Relaxed crystal structures

Nb5Sb4 (I4/m), relaxed in PBEsol:
{"group": "I4/m", "cell": {"a": 10.274, "c": 3.531}, "sites": [["Nb", "2a", 0, 0, 0], ["Nb", "8h", 0.312, 0.3717, 0], ["Sb", "8h", 0.0523, 0.2947, 0]]}

Nb3Mo3AlSn (R3), relaxed in r2SCAN+rVV10:
{"group": "R3", "cell": {"a": 7.243, "c": 8.856}, "sites": [["Nb", "9b", 0.0035, 0.7501, 0], ["Mo", "9b", 0.0845, 0.4147, 0.162], ["Al", "3a", 0, 0, 0.2492], ["Sn", "3a", 0, 0, 0.7462]]}

Nb2CuAl3 (R-3m), relaxed in r2SCAN+rVV10:
{"group": "R-3m", "cell": {"a": 5.116, "c": 11.901}, "sites": [["Nb", "6c", 0, 0, 0.3781], ["Cu", "3a", 0, 0, 0], ["Al", "9d", 0.5, 0, 0.5]]}

Nb2NiAl3 (R-3m), relaxed in r2SCAN+rVV10:
{"group": "R-3m", "cell": {"a": 5.102, "c": 11.762}, "sites": [["Nb", "6c", 0, 0, 0.3784], ["Ni", "3a", 0, 0, 0], ["Al", "9d", 0.5, 0, 0.5]]}

NbCrGe (P-62m), relaxed in r2SCAN+rVV10:
{"group": "P-62m", "cell": {"a": 6.586, "c": 3.683}, "sites": [["Nb", "3f", 0.4159, 0, 0], ["Cr", "3g", 0.7521, 0, 0.5], ["Ge", "1a", 0, 0, 0], ["Ge", "2d", "1/3", "2/3", 0.5]]}

NbCrGe (P-62m), no spin, relaxed in r2SCAN+rVV10:
{"group": "P-62m", "cell": {"a": 6.712, "c": 3.338}, "sites": [["Nb", "3f", 0.4035, 0, 0], ["Cr", "3g", 0.7429, 0, 0.5], ["Ge", "1a", 0, 0, 0], ["Ge", "2d", "1/3", "2/3", 0.5]]}

Ta6Nb5 (C2/m), relaxed in r2SCAN+rVV10:
{"group": "C2/m", "cell": {"a": 13.606, "b": 4.674, "c": 7.156, "beta": 120.15}, "sites": [["Ta", "4i", 0.0884, 0, 0.4515], ["Ta", "4i", 0.1824, 0, 0.9109], ["Ta", "4i", 0.4516, 0, 0.2697], ["Nb", "2a", 0, 0, 0], ["Nb", "4i", 0.2745, 0, 0.3663], ["Nb", "4i", 0.362, 0, 0.8131]]}

Nb3Mo3AlSn (Pmm2), relaxed in r2SCAN+rVV10:
{"group": "Pmm2", "cell": {"a": 5.114, "b": 5.129, "c": 5.111}, "sites": [["Al", "1a", 0, 0, 0], ["Sn", "1d", 0.5, 0.5, 0.5022], ["Nb", "2e", 0.2453, 0, 0.5015], ["Mo", "2h", 0.5, 0.2416, 0], ["Nb", "1b", 0, 0.5, 0.2438], ["Mo", "1b", 0, 0.5, 0.7537]]}
